Relaxed structures from a DFT study of the reaction Si-CH3 + HF → Si-F + CH4 of one molecule with one Si-CH3 bond in organosilicate glass (SiCOH) with one methyl group to three Si (modelled as Si30C10O55H30)

They can include metastable forms, forms that only their symmetry keeps from distorting, and reference structures, such as a clean host or a free molecule. Many lattices were held, and may come from another functional. Learned potentials proposed many of the starting structures, and made any amorphous part.

A cell of the film after the gas was taken out (10 C, 30 H, 55 O and 30 Si atoms), relaxed in r2SCAN+rVV10:
125
Lattice="11.9512 -0.0943 0.067 -0.0942 12.1278 0.0674 0.0664 0.0679 11.9111" pbc="T T T"
O 2.639 5.84 0.136
Si 2.79 2.352 0.219
Si 9.559 11.714 0.313
O 3.012 10.611 0.432
O 8.807 3.575 0.623
Si 8.417 5.16 0.645
C 7.874 11.052 0.602
O 3.508 1.038 0.839
O 9.789 6.034 0.846
H 7.905 10.008 0.929
O 0.387 6.827 1.289
O 1.886 2.997 1.376
H 7.336 11.636 1.355
O 11.592 4.26 1.499
Si 2.784 11.784 1.524
O 10.531 11.51 1.617
O 1.182 12 1.685
Si 11.092 5.768 1.761
H 6.324 4.923 1.866
C 7.255 5.476 2.029
O 11.562 1.776 2.123
Si 0.497 3.205 2.144
H 7.008 6.539 2.106
Si 11.803 0.194 2.294
H 7.688 5.153 2.982
H 4.6 11.105 3.046
H 4.271 2.58 3.113
H 9.773 8.581 3.078
C 3.518 11.249 3.117
H 5.31 1.155 3.248
O 10.68 5.938 3.316
H 11.503 8.476 3.43
H 3.071 10.282 3.376
H 8.648 10.93 3.367
H 5.983 2.763 3.52
H 10.673 10.018 3.582
C 5.098 2.134 3.678
O 0.86 3.579 3.665
C 10.565 8.948 3.739
H 5.51 5.843 3.846
H 8.111 0.346 3.894
H 3.303 11.941 3.936
O 11.703 12.016 3.946
H 7.039 11.005 4.102
C 8.062 11.397 4.161
H 4.85 7.235 4.706
O 2.724 5.022 4.816
C 5.279 6.236 4.838
Si 10.585 5.652 4.907
Si 1.278 4.332 5.026
O 10.796 2.003 5.172
O 9.637 4.365 5.208
Si 11.42 0.511 5.319
O 0.133 5.422 5.385
H 6.219 6.333 5.392
Si 4.745 2.121 5.482
Si 10.206 8.57 5.5
O 9.957 6.952 5.642
Si 4.1 5.135 5.697
Si 8.746 11.056 5.841
O 3.307 1.444 5.875
O 8.311 2.19 5.944
Si 9.743 2.94 5.975
O 4.728 3.665 5.989
O 0.809 0.68 6.148
O 8.916 9.437 6.056
O 10.236 11.681 6.068
O 1.404 3.264 6.235
O 5.87 1.283 6.294
H 4.46 8.965 6.43
O 11.497 8.962 6.406
Si 1.908 1.771 6.617
Si 7.372 1.242 6.883
O 7.784 11.818 6.925
H 4.306 10.622 7.035
O 3.715 5.74 7.141
C 4.467 9.581 7.335
O 10.249 3.14 7.494
Si 0.078 9.16 7.849
O 1.691 9.219 7.8
H 5.461 9.508 7.786
O 1.285 5.972 8.149
H 5.879 6.707 8.112
O 2.066 1.688 8.225
H 7.642 6.575 8.281
O 7.438 1.839 8.368
Si 2.871 6.021 8.463
Si 3.154 9.046 8.495
O 11.445 10.376 8.658
C 6.706 6.742 8.825
O 11.509 7.789 8.77
H 5.055 0.559 8.996
Si 10.684 3.662 8.957
O 10.763 5.28 8.959
O 3.29 7.493 8.988
Si 0.037 6.401 9.1
H 4.142 2.037 9.278
O 0.211 3.229 9.282
H 6.749 7.748 9.255
Si 1.088 1.897 9.505
O 6.391 3.998 9.516
O 0.067 0.662 9.627
C 4.977 1.439 9.643
Si 6.55 2.378 9.628
O 3.21 4.945 9.623
O 3.213 9.913 9.869
O 9.622 3.166 10.046
Si 11.622 11.142 10.064
Si 6.539 5.493 10.156
H 4.746 1.08 10.649
O 0.537 6.401 10.639
O 1.964 2.013 10.847
O 0.881 10.609 10.856
O 10.273 11.026 10.937
O 7.423 2.075 10.972
Si 3.768 5.067 11.146
O 7.843 5.612 11.119
O 5.226 5.756 11.119
Si 2.283 9.894 11.192
Si 8.927 2.534 11.36
H 7.367 11.166 11.582
O 3.932 3.558 11.729
O 1.978 8.395 11.692
O 9.735 1.25 11.868
Si 1.427 6.904 11.892

A cell of the film with the gas or its products, at a minimum along the reaction's path (10 C, 1 F, 31 H, 55 O and 30 Si atoms), relaxed in r2SCAN+rVV10:
127
Lattice="12.0529 -0.1665 0.149 -0.1665 11.8521 0.194 0.1479 0.1981 12.4905" pbc="T T T"
O 10.422 0.073 0.253
O 3.838 9.116 0.513
H 2.924 3.959 0.568
C 8.323 9.475 0.577
H 9.399 9.646 0.63
O 4.247 1.167 0.704
Si 2.664 1.541 0.757
Si 8.75 5.371 0.776
H 7.831 10.335 1.035
O 5.669 7.317 1.138
O 6.67 2.102 1.184
C 2.377 3.29 1.242
H 1.313 3.543 1.187
H 10.252 7.272 1.195
H 8.08 8.596 1.178
O 9.331 2.13 1.437
Si 10.134 0.754 1.688
Si 5.474 1.163 1.728
H 2.793 6.349 1.705
Si 4.419 8.19 1.723
O 1.904 0.508 1.787
O 7.966 4.328 1.754
C 9.733 6.525 1.803
Si 7.934 2.743 1.974
O 5.879 11.511 2.146
H 2.727 3.479 2.262
H 10.488 5.937 2.337
C 3.13 7.095 2.432
O 11.499 1.071 2.502
H 9.124 7.044 2.549
H 2.263 7.682 2.749
O 9.035 11.592 2.707
Si 0.754 0.452 2.928
O 5.001 9.136 2.915
O 4.938 1.709 3.17
H 11.801 7.701 3.181
H 3.515 6.567 3.311
Si 5.737 10.472 3.392
O 7.796 2.38 3.53
O 0.137 10.783 3.461
O 7.227 10.131 3.944
Si 8.62 10.941 4.123
O 1.282 1.162 4.274
C 11.779 7.89 4.256
H 0.71 7.813 4.523
Si 4.964 0.997 4.635
Si 11.382 9.636 4.64
O 9.772 9.919 4.573
O 4.892 11.237 4.562
H 11.045 7.214 4.705
O 8.6 0.312 4.988
Si 7.809 1.734 4.999
O 3.66 1.428 5.441
O 6.274 1.489 5.456
H 6.463 7.76 5.46
H 1.787 3.929 5.64
Si 2.051 1.478 5.669
O 8.553 2.79 5.943
H 5.351 6.458 5.93
H 7.104 6.2 6.004
C 6.308 6.936 6.164
O 11.821 9.97 6.161
C 1.511 3.108 6.308
H 0.422 3.117 6.429
F 3.036 7.471 6.716
O 1.742 0.325 6.763
H 11.99 6.695 7.058
H 3.696 8.015 7.121
H 1.957 3.296 7.289
Si 8.954 3.22 7.436
O 9.742 4.628 7.394
H 0.755 5.482 7.649
Si 11.338 10.103 7.688
C 0.049 6.295 7.838
Si 6.348 7.535 7.896
O 3.222 10.305 7.93
O 10.546 11.494 7.897
O 9.905 2.068 8.077
O 5.097 8.586 8.126
O 10.358 8.881 8.059
O 7.728 8.355 8.179
Si 1.929 11.235 8.204
O 8.15 0.062 8.286
O 7.605 3.337 8.317
H 3.658 4.582 8.395
Si 9.682 0.532 8.541
O 0.627 10.286 8.46
Si 10.493 5.485 8.58
H 0.501 6.968 8.573
O 6.192 6.297 8.938
Si 9.158 8.232 8.928
Si 4.486 9.903 8.865
O 5.511 11.146 8.876
H 3.088 6.088 9.114
O 9.506 6.668 9.106
O 2.439 0.276 9.327
C 3.599 5.145 9.333
Si 6.79 11.819 9.592
Si 7.188 2.987 9.848
O 10.674 4.465 9.824
O 6.642 1.464 9.933
H 2.986 4.567 10.034
Si 5.293 5.42 9.979
O 9.886 0.424 10.144
O 6.02 3.996 10.274
O 9.069 9.019 10.339
O 4.009 9.526 10.355
H 1.357 7.99 10.617
O 0.262 0.33 10.691
Si 1.857 0.242 10.839
O 8.506 3.166 10.78
O 7.229 10.899 10.835
Si 10.007 3.715 11.08
Si 10.944 0.854 11.282
O 6.679 8.39 11.258
Si 7.873 9.504 11.349
O 10.995 2.467 11.399
O 5.256 6.207 11.412
H 2.546 6.989 11.476
C 1.967 7.916 11.524
O 2.315 1.512 11.716
Si 3.059 9.39 11.67
O 2.141 10.732 11.768
Si 6.38 7.089 12.174
O 9.929 4.752 12.31
O 7.771 6.286 12.345
H 1.284 7.851 12.378

A cell of the film with the gas or its products, at a minimum along the reaction's path (10 C, 1 F, 31 H, 55 O and 30 Si atoms), relaxed in r2SCAN+rVV10:
127
Lattice="12.0529 -0.1665 0.149 -0.1665 11.8521 0.194 0.1479 0.1981 12.4905" pbc="T T T"
O 10.487 0.063 0.264
H 2.923 3.955 0.542
O 3.811 9.114 0.538
C 8.373 9.475 0.504
H 9.45 9.648 0.53
O 4.261 1.174 0.704
Si 2.675 1.536 0.752
Si 8.758 5.369 0.781
H 7.889 10.332 0.975
O 5.658 7.315 1.125
H 8.15 8.596 1.113
O 6.69 2.092 1.19
C 2.378 3.288 1.219
H 1.312 3.536 1.161
H 10.262 7.27 1.194
O 9.351 2.114 1.429
Si 10.163 0.745 1.692
Si 5.488 1.157 1.728
H 2.767 6.358 1.731
Si 4.415 8.182 1.733
O 1.921 0.51 1.791
O 7.991 4.316 1.762
C 9.736 6.531 1.805
Si 7.958 2.73 1.976
O 5.883 11.501 2.141
H 2.724 3.486 2.239
H 10.484 5.946 2.35
O 11.515 1.068 2.526
C 3.144 7.079 2.462
H 9.125 7.06 2.542
O 9.051 11.579 2.693
H 2.303 7.666 2.841
Si 0.773 0.439 2.933
O 5.013 9.126 2.917
O 4.956 1.702 3.173
H 11.839 7.674 3.219
H 3.566 6.524 3.306
Si 5.751 10.461 3.389
O 0.158 10.767 3.444
O 7.828 2.367 3.533
O 7.244 10.118 3.929
Si 8.639 10.923 4.109
O 1.306 1.132 4.287
C 11.813 7.882 4.291
O 9.79 9.898 4.55
Si 4.99 0.987 4.637
H 0.743 7.826 4.569
Si 11.402 9.632 4.634
O 4.916 11.228 4.566
H 11.077 7.212 4.747
O 8.622 0.29 4.98
Si 7.838 1.715 4.999
O 3.687 1.412 5.45
H 6.28 7.778 5.441
O 6.301 1.48 5.456
H 1.802 3.906 5.626
Si 2.079 1.46 5.676
O 8.585 2.762 5.95
H 6.749 6.132 5.903
H 5.047 6.639 5.997
C 6.081 6.965 6.147
F 2.717 8.384 6.073
O 11.824 10.022 6.149
C 1.535 3.092 6.307
H 0.448 3.098 6.437
H 2.952 9.053 6.708
O 1.776 0.316 6.785
H 12.022 6.647 7.039
H 1.99 3.292 7.282
Si 8.968 3.194 7.447
O 9.767 4.596 7.411
H 0.783 5.44 7.654
Si 11.335 10.088 7.678
C 0.081 6.261 7.827
Si 6.333 7.527 7.873
O 3.213 10.23 7.915
O 10.517 11.45 7.942
O 7.79 8.247 8.029
O 10.395 8.827 8.01
O 9.903 2.037 8.105
Si 1.933 11.207 8.214
O 8.118 0.059 8.297
O 7.608 3.32 8.311
O 5.205 8.633 8.26
H 3.667 4.629 8.352
O 0.63 10.261 8.448
Si 9.655 0.504 8.57
Si 10.526 5.46 8.585
H 0.529 6.943 8.556
O 6.227 6.28 8.918
Si 9.171 8.191 8.859
Si 4.493 9.909 8.905
O 5.429 11.226 8.896
H 3.129 6.149 9.077
O 9.552 6.647 9.123
O 2.478 0.202 9.349
C 3.611 5.189 9.292
Si 6.75 11.838 9.598
Si 7.192 2.999 9.849
O 10.719 4.451 9.835
O 6.651 1.479 9.966
H 2.973 4.627 9.982
Si 5.305 5.429 9.957
O 9.855 0.403 10.178
O 9.025 9.033 10.233
O 6.011 3.997 10.26
O 3.961 9.571 10.384
O 0.263 0.354 10.632
H 1.348 7.955 10.643
Si 1.848 0.216 10.847
O 8.51 3.199 10.774
O 7.175 10.878 10.814
Si 10.019 3.72 11.085
O 6.685 8.372 11.247
Si 10.947 0.848 11.281
Si 7.867 9.495 11.296
O 10.985 2.458 11.406
O 5.258 6.204 11.396
H 2.567 6.976 11.486
C 1.966 7.889 11.545
O 2.322 1.485 11.715
Si 3.024 9.385 11.701
O 2.071 10.704 11.809
Si 6.38 7.079 12.169
O 9.944 4.758 12.314
O 7.767 6.271 12.355
H 1.29 7.8 12.402

A cell of the film with the gas or its products, at a minimum along the reaction's path (10 C, 1 F, 31 H, 55 O and 30 Si atoms), relaxed in r2SCAN+rVV10:
127
Lattice="12.0529 -0.1665 0.149 -0.1665 11.8521 0.194 0.1479 0.1981 12.4905" pbc="T T T"
O 10.317 0.112 0.327
C 8.247 9.515 0.536
H 2.796 4.019 0.593
O 3.69 9.169 0.595
H 9.325 9.682 0.558
O 4.123 1.232 0.771
Si 2.54 1.603 0.81
Si 8.646 5.425 0.833
H 7.771 10.377 1.01
H 10.19 7.295 1.127
H 8.019 8.639 1.148
H 1.189 3.609 1.226
O 5.568 7.399 1.187
O 6.541 2.171 1.271
C 2.253 3.357 1.277
O 9.2 2.169 1.494
H 2.71 6.371 1.728
O 1.776 0.582 1.848
Si 10.011 0.801 1.755
Si 5.347 1.22 1.802
O 7.874 4.386 1.824
C 9.659 6.609 1.795
Si 4.3 8.24 1.786
Si 7.818 2.801 2.048
O 5.751 11.566 2.212
H 2.609 3.557 2.293
H 10.406 6.031 2.35
C 3.046 7.094 2.478
H 9.085 7.192 2.517
O 11.368 1.133 2.578
H 2.172 7.647 2.834
O 8.912 11.628 2.76
Si 0.628 0.511 2.989
O 4.857 9.191 2.981
O 4.805 1.757 3.245
H 11.687 7.771 3.218
H 3.464 6.537 3.323
Si 5.614 10.517 3.454
O 0.013 10.838 3.499
O 7.692 2.442 3.606
O 7.107 10.159 3.98
H 7.41 6.063 4.073
Si 8.492 10.973 4.172
O 1.16 1.201 4.345
C 11.674 7.951 4.296
H 0.613 7.882 4.546
H 9.01 5.443 4.559
O 9.65 9.956 4.621
O 4.786 11.284 4.634
Si 4.845 1.041 4.709
H 10.951 7.263 4.745
Si 11.261 9.693 4.682
C 8.157 6.048 4.868
O 8.463 0.339 5.038
Si 7.693 1.772 5.066
H 8.473 7.071 5.087
O 3.538 1.453 5.522
O 6.155 1.546 5.523
Si 1.929 1.515 5.741
H 1.681 3.965 5.683
H 7.716 5.614 5.763
O 8.459 2.795 6.025
O 11.706 10.047 6.199
C 1.401 3.156 6.364
H 0.313 3.175 6.491
F 5.872 7.105 6.554
O 1.6 0.379 6.847
H 11.865 6.679 7.078
H 1.855 3.351 7.341
Si 8.842 3.236 7.517
O 9.658 4.628 7.481
H 0.66 5.499 7.708
Si 11.197 10.135 7.722
C 12.005 6.148 8.024
Si 6.174 7.6 8.027
O 10.249 8.868 8.032
O 3.066 10.32 7.991
O 10.36 11.49 7.97
O 7.652 8.244 8.053
O 9.774 2.081 8.183
Si 1.785 11.264 8.271
O 7.978 0.112 8.357
O 7.481 3.38 8.38
O 5.076 8.715 8.354
H 3.514 4.669 8.458
O 0.473 10.321 8.512
Si 9.52 0.543 8.626
Si 10.406 5.502 8.648
H 0.396 7.017 8.587
Si 9.04 8.228 8.891
O 6.059 6.326 9.005
Si 4.328 9.999 8.96
O 5.287 11.303 8.952
H 2.959 6.168 9.217
O 9.429 6.691 9.18
O 2.307 0.284 9.405
C 3.458 5.212 9.407
Si 6.609 11.895 9.657
Si 7.068 3.051 9.915
O 10.607 4.504 9.904
O 6.524 1.533 10.037
H 2.837 4.627 10.095
Si 5.154 5.462 10.057
O 9.728 0.427 10.231
O 8.873 9.091 10.247
O 5.884 4.043 10.339
O 3.837 9.641 10.451
O 0.123 0.385 10.732
H 1.202 8.039 10.714
O 8.387 3.253 10.835
Si 1.714 0.284 10.913
O 7.029 10.924 10.867
Si 9.898 3.764 11.145
Si 10.803 0.884 11.346
O 6.56 8.405 11.277
Si 7.731 9.542 11.331
O 10.854 2.495 11.46
O 5.126 6.248 11.489
H 2.416 7.05 11.554
C 1.825 7.97 11.613
O 2.188 1.561 11.772
Si 2.899 9.458 11.763
O 1.961 10.784 11.883
Si 6.264 7.131 12.232
O 9.826 4.798 12.376
O 7.649 6.319 12.405
H 1.154 7.889 12.475

A cell of the film after the reaction, with the volatile product taken out (9 C, 1 F, 27 H, 55 O and 30 Si atoms), relaxed in r2SCAN+rVV10:
122
Lattice="12.0529 -0.1665 0.149 -0.1665 11.8521 0.194 0.1479 0.1981 12.4905" pbc="T T T"
O 10.307 0.112 0.31
H 2.801 4.013 0.609
O 3.693 9.17 0.586
C 8.245 9.503 0.581
H 9.321 9.681 0.618
O 4.115 1.215 0.746
Si 2.534 1.595 0.803
Si 8.631 5.418 0.83
H 7.754 10.353 1.059
O 6.544 2.135 1.229
H 1.19 3.602 1.23
O 5.565 7.399 1.179
H 8.019 8.616 1.176
C 2.254 3.346 1.284
H 10.137 7.307 1.273
O 9.201 2.174 1.478
Si 10.008 0.801 1.74
H 2.701 6.378 1.724
O 1.776 0.57 1.841
Si 5.342 1.202 1.773
O 7.834 4.369 1.787
Si 4.3 8.241 1.78
C 9.606 6.564 1.874
Si 7.804 2.785 2.017
O 5.74 11.549 2.194
H 2.605 3.536 2.304
H 10.349 5.97 2.416
C 3.038 7.103 2.472
O 11.368 1.126 2.559
H 8.993 7.087 2.614
H 2.166 7.664 2.821
O 8.904 11.641 2.756
Si 0.624 0.505 2.978
O 4.863 9.183 2.981
O 4.808 1.758 3.212
H 11.646 7.761 3.231
H 3.449 6.548 3.321
Si 5.605 10.518 3.452
O 0.01 10.833 3.499
O 7.672 2.436 3.577
O 7.098 10.188 3.995
Si 8.487 10.999 4.177
O 1.148 1.203 4.333
C 11.637 7.95 4.306
H 0.571 7.866 4.559
O 9.645 9.986 4.632
O 4.763 11.293 4.617
Si 4.835 1.053 4.681
Si 11.251 9.701 4.688
H 10.903 7.278 4.761
O 8.47 0.373 5.038
Si 7.678 1.795 5.048
O 3.531 1.49 5.485
O 6.143 1.551 5.502
Si 1.925 1.521 5.724
H 1.64 3.966 5.688
O 8.417 2.85 5.998
O 11.708 10.044 6.204
C 1.374 3.148 6.364
H 0.287 3.15 6.496
F 6.035 7.086 6.538
O 1.632 0.369 6.823
H 11.874 6.684 7.086
H 1.829 3.343 7.341
Si 8.823 3.26 7.493
O 9.631 4.658 7.47
H 0.651 5.485 7.704
Si 11.217 10.145 7.732
C 12.004 6.14 8.027
Si 6.222 7.598 8.025
O 3.095 10.328 7.987
O 10.385 11.505 7.971
O 9.765 2.093 8.123
O 7.673 8.295 8.119
O 10.276 8.883 8.072
O 5.074 8.681 8.303
Si 1.813 11.272 8.261
O 7.992 0.108 8.352
O 7.479 3.381 8.384
H 3.538 4.671 8.442
O 0.502 10.33 8.508
Si 9.53 0.564 8.603
Si 10.399 5.505 8.646
H 0.401 6.996 8.599
Si 9.07 8.246 8.937
Si 4.35 9.963 8.948
O 6.092 6.322 8.999
O 5.326 11.253 8.977
H 2.99 6.177 9.194
O 9.441 6.7 9.198
O 2.317 0.305 9.39
C 3.482 5.218 9.389
Si 6.637 11.884 9.667
Si 7.074 3.045 9.92
O 10.597 4.491 9.889
O 6.53 1.526 10.029
Si 5.176 5.465 10.047
H 2.856 4.64 10.077
O 9.74 0.475 10.208
O 5.898 4.045 10.348
O 8.922 9.091 10.306
O 3.845 9.584 10.431
O 0.125 0.378 10.724
H 1.186 8.046 10.721
O 8.395 3.24 10.841
Si 1.719 0.288 10.896
O 7.087 10.946 10.892
Si 9.903 3.765 11.147
Si 10.813 0.896 11.337
O 6.571 8.429 11.278
Si 7.757 9.55 11.364
O 10.873 2.507 11.47
O 5.139 6.263 11.472
H 2.39 7.044 11.558
C 1.812 7.972 11.617
Si 2.906 9.447 11.749
O 2.172 1.565 11.767
O 1.987 10.787 11.851
Si 6.27 7.147 12.222
O 9.825 4.812 12.368
O 7.66 6.342 12.394
H 1.144 7.903 12.482

A cell of the film after the reaction, with the volatile product taken out (9 C, 1 F, 27 H, 55 O and 30 Si atoms), relaxed in r2SCAN+rVV10:
122
Lattice="12.0529 -0.1665 0.149 -0.1665 11.8521 0.194 0.1479 0.1981 12.4905" pbc="T T T"
O 10.273 0.112 0.294
H 2.829 3.997 0.617
O 3.693 9.168 0.599
C 8.231 9.494 0.589
H 9.306 9.676 0.632
O 4.104 1.184 0.729
Si 2.529 1.585 0.816
Si 8.617 5.406 0.812
H 7.734 10.34 1.068
O 6.538 2.09 1.211
O 5.567 7.39 1.167
H 8.005 8.603 1.178
C 2.277 3.34 1.299
H 1.217 3.612 1.254
H 10.12 7.284 1.308
O 9.195 2.173 1.481
Si 9.995 0.795 1.731
O 7.793 4.349 1.738
H 2.713 6.354 1.696
Si 5.332 1.165 1.756
Si 4.302 8.222 1.779
O 1.784 0.569 1.872
C 9.573 6.536 1.889
Si 7.783 2.77 1.997
O 5.72 11.51 2.184
H 2.642 3.526 2.314
H 10.302 5.935 2.443
O 11.362 1.112 2.54
C 3.042 7.071 2.454
H 8.942 7.053 2.618
H 2.166 7.621 2.808
O 8.895 11.634 2.75
Si 0.611 0.499 2.987
O 4.866 9.148 2.994
O 4.796 1.727 3.192
H 11.605 7.762 3.216
H 3.456 6.508 3.297
Si 5.6 10.493 3.453
O 0.003 10.824 3.5
O 7.642 2.443 3.561
O 7.096 10.18 3.996
Si 8.479 11.001 4.176
C 11.615 7.944 4.292
O 1.101 1.199 4.354
H 0.557 7.855 4.525
O 9.641 9.998 4.645
O 4.755 11.271 4.614
Si 4.819 1.032 4.666
Si 11.244 9.694 4.689
H 10.888 7.27 4.757
O 8.455 0.383 5.025
Si 7.655 1.801 5.032
O 3.508 1.464 5.461
O 6.121 1.545 5.486
Si 1.907 1.519 5.727
H 1.648 3.967 5.67
O 8.391 2.861 5.978
O 11.715 10.022 6.205
C 1.386 3.159 6.359
H 0.3 3.173 6.508
F 6.042 7.12 6.536
O 1.615 0.386 6.847
H 11.856 6.705 7.08
H 1.858 3.358 7.326
Si 8.816 3.261 7.472
O 9.624 4.659 7.453
H 0.637 5.49 7.662
Si 11.218 10.138 7.731
C 11.994 6.144 8.008
Si 6.217 7.611 8.032
O 3.091 10.342 7.996
O 10.387 11.501 7.953
O 9.768 2.091 8.082
O 7.663 8.314 8.145
O 10.272 8.881 8.078
O 7.994 0.108 8.334
O 5.057 8.679 8.32
Si 1.805 11.279 8.275
O 7.482 3.376 8.375
H 3.543 4.663 8.429
O 0.499 10.328 8.513
Si 9.532 0.567 8.577
Si 10.393 5.503 8.631
H 0.401 6.985 8.588
Si 9.069 8.245 8.947
O 6.089 6.318 8.985
Si 4.345 9.973 8.957
O 5.333 11.254 8.972
H 2.982 6.156 9.195
O 9.431 6.694 9.188
O 2.309 0.301 9.412
C 3.484 5.201 9.38
Si 6.648 11.881 9.657
Si 7.081 3.041 9.912
O 10.597 4.487 9.873
O 6.539 1.522 10.023
Si 5.178 5.459 10.036
H 2.867 4.61 10.066
O 9.738 0.492 10.183
O 5.907 4.043 10.341
O 8.937 9.077 10.326
O 3.845 9.615 10.446
H 1.208 8.04 10.712
O 8.402 3.236 10.832
O 12.162 0.189 10.878
Si 1.701 0.279 10.914
O 7.103 10.944 10.881
Si 9.909 3.764 11.135
Si 10.801 0.895 11.326
O 6.565 8.433 11.268
Si 7.76 9.547 11.365
O 10.879 2.506 11.463
O 5.137 6.262 11.458
H 2.418 7.046 11.55
C 1.829 7.966 11.611
O 2.131 1.559 11.791
Si 2.907 9.451 11.761
O 1.974 10.782 11.875
Si 6.269 7.146 12.206
O 9.826 4.812 12.357
O 7.664 6.347 12.367
H 1.156 7.883 12.472

A cell of the film after the gas was taken out (10 C, 30 H, 55 O and 30 Si atoms), relaxed in r2SCAN+rVV10:
125
Lattice="12.0529 -0.1665 0.149 -0.1665 11.8521 0.194 0.1479 0.1981 12.4905" pbc="T T T"
O 10.425 0.06 0.253
O 3.838 9.127 0.525
H 2.922 3.964 0.561
C 8.342 9.472 0.553
H 9.418 9.643 0.604
O 4.242 1.173 0.696
Si 2.659 1.546 0.755
Si 8.763 5.373 0.766
H 7.851 10.332 1.014
O 5.683 7.329 1.137
O 6.668 2.108 1.177
C 2.374 3.297 1.237
H 1.31 3.55 1.181
H 10.269 7.27 1.165
H 8.101 8.594 1.156
O 9.327 2.124 1.425
Si 10.134 0.752 1.683
Si 5.471 1.168 1.719
O 7.98 4.331 1.744
H 2.805 6.359 1.676
Si 4.43 8.197 1.724
O 1.909 0.519 1.8
C 9.752 6.531 1.784
Si 7.936 2.746 1.964
O 5.875 11.516 2.141
H 2.724 3.486 2.257
H 10.507 5.945 2.319
C 3.149 7.082 2.421
O 11.498 1.078 2.497
H 9.149 7.061 2.527
O 9.037 11.593 2.709
H 2.284 7.657 2.764
Si 0.75 0.461 2.931
O 5.004 9.139 2.925
O 4.934 1.719 3.159
H 11.754 7.729 3.16
H 3.549 6.524 3.274
Si 5.736 10.482 3.393
O 7.797 2.391 3.522
O 0.136 10.791 3.463
O 7.226 10.145 3.948
Si 8.617 10.956 4.13
C 11.756 7.905 4.238
O 1.266 1.168 4.285
H 0.695 7.815 4.476
Si 4.959 1.01 4.627
Si 11.377 9.651 4.644
O 9.769 9.94 4.591
O 4.887 11.251 4.558
H 11.028 7.227 4.694
O 8.596 0.332 4.988
Si 7.803 1.752 4.994
O 3.654 1.445 5.429
O 6.266 1.51 5.447
H 6.332 7.746 5.462
H 1.76 3.92 5.646
Si 2.048 1.476 5.675
O 8.538 2.815 5.938
H 6.963 6.167 5.965
H 5.22 6.475 6.005
C 6.203 6.927 6.178
O 11.835 9.968 6.163
C 1.504 3.101 6.325
H 0.417 3.101 6.466
O 1.758 0.319 6.769
H 11.989 6.655 7.042
H 1.967 3.295 7.297
Si 8.949 3.214 7.437
O 9.746 4.619 7.411
H 0.764 5.439 7.633
Si 11.346 10.091 7.693
C 0.069 6.261 7.823
Si 6.358 7.53 7.905
O 3.224 10.281 7.931
O 10.518 11.459 7.906
O 9.899 2.047 8.055
O 7.796 8.275 8.1
O 10.405 8.837 8.057
O 5.196 8.615 8.228
Si 1.945 11.225 8.21
O 8.125 0.065 8.289
O 7.605 3.325 8.326
H 3.671 4.63 8.377
Si 9.663 0.518 8.538
O 0.634 10.286 8.463
Si 10.517 5.46 8.592
H 0.527 6.937 8.553
O 6.238 6.281 8.947
Si 9.188 8.201 8.912
Si 4.489 9.898 8.878
O 5.465 11.191 8.905
H 3.135 6.145 9.121
O 9.56 6.649 9.153
O 2.446 0.263 9.337
C 3.62 5.183 9.321
Si 6.768 11.828 9.602
O 10.716 4.431 9.824
Si 7.195 2.989 9.861
O 6.649 1.47 9.964
H 2.989 4.613 10.01
Si 5.316 5.426 9.982
O 9.875 0.428 10.143
O 6.023 3.994 10.287
O 9.059 9.021 10.3
O 3.982 9.538 10.368
O 0.255 0.321 10.677
H 1.328 7.994 10.67
Si 1.85 0.237 10.844
O 8.519 3.178 10.782
O 7.221 10.894 10.829
Si 10.025 3.708 11.085
Si 10.94 0.843 11.281
O 6.685 8.388 11.252
Si 7.878 9.501 11.328
O 11 2.454 11.415
O 5.263 6.208 11.418
H 2.537 6.995 11.503
C 1.957 7.921 11.564
O 2.296 1.512 11.721
Si 3.049 9.399 11.687
O 2.124 10.736 11.795
Si 6.39 7.092 12.173
O 9.948 4.757 12.304
O 7.781 6.287 12.34
H 1.291 7.853 12.431
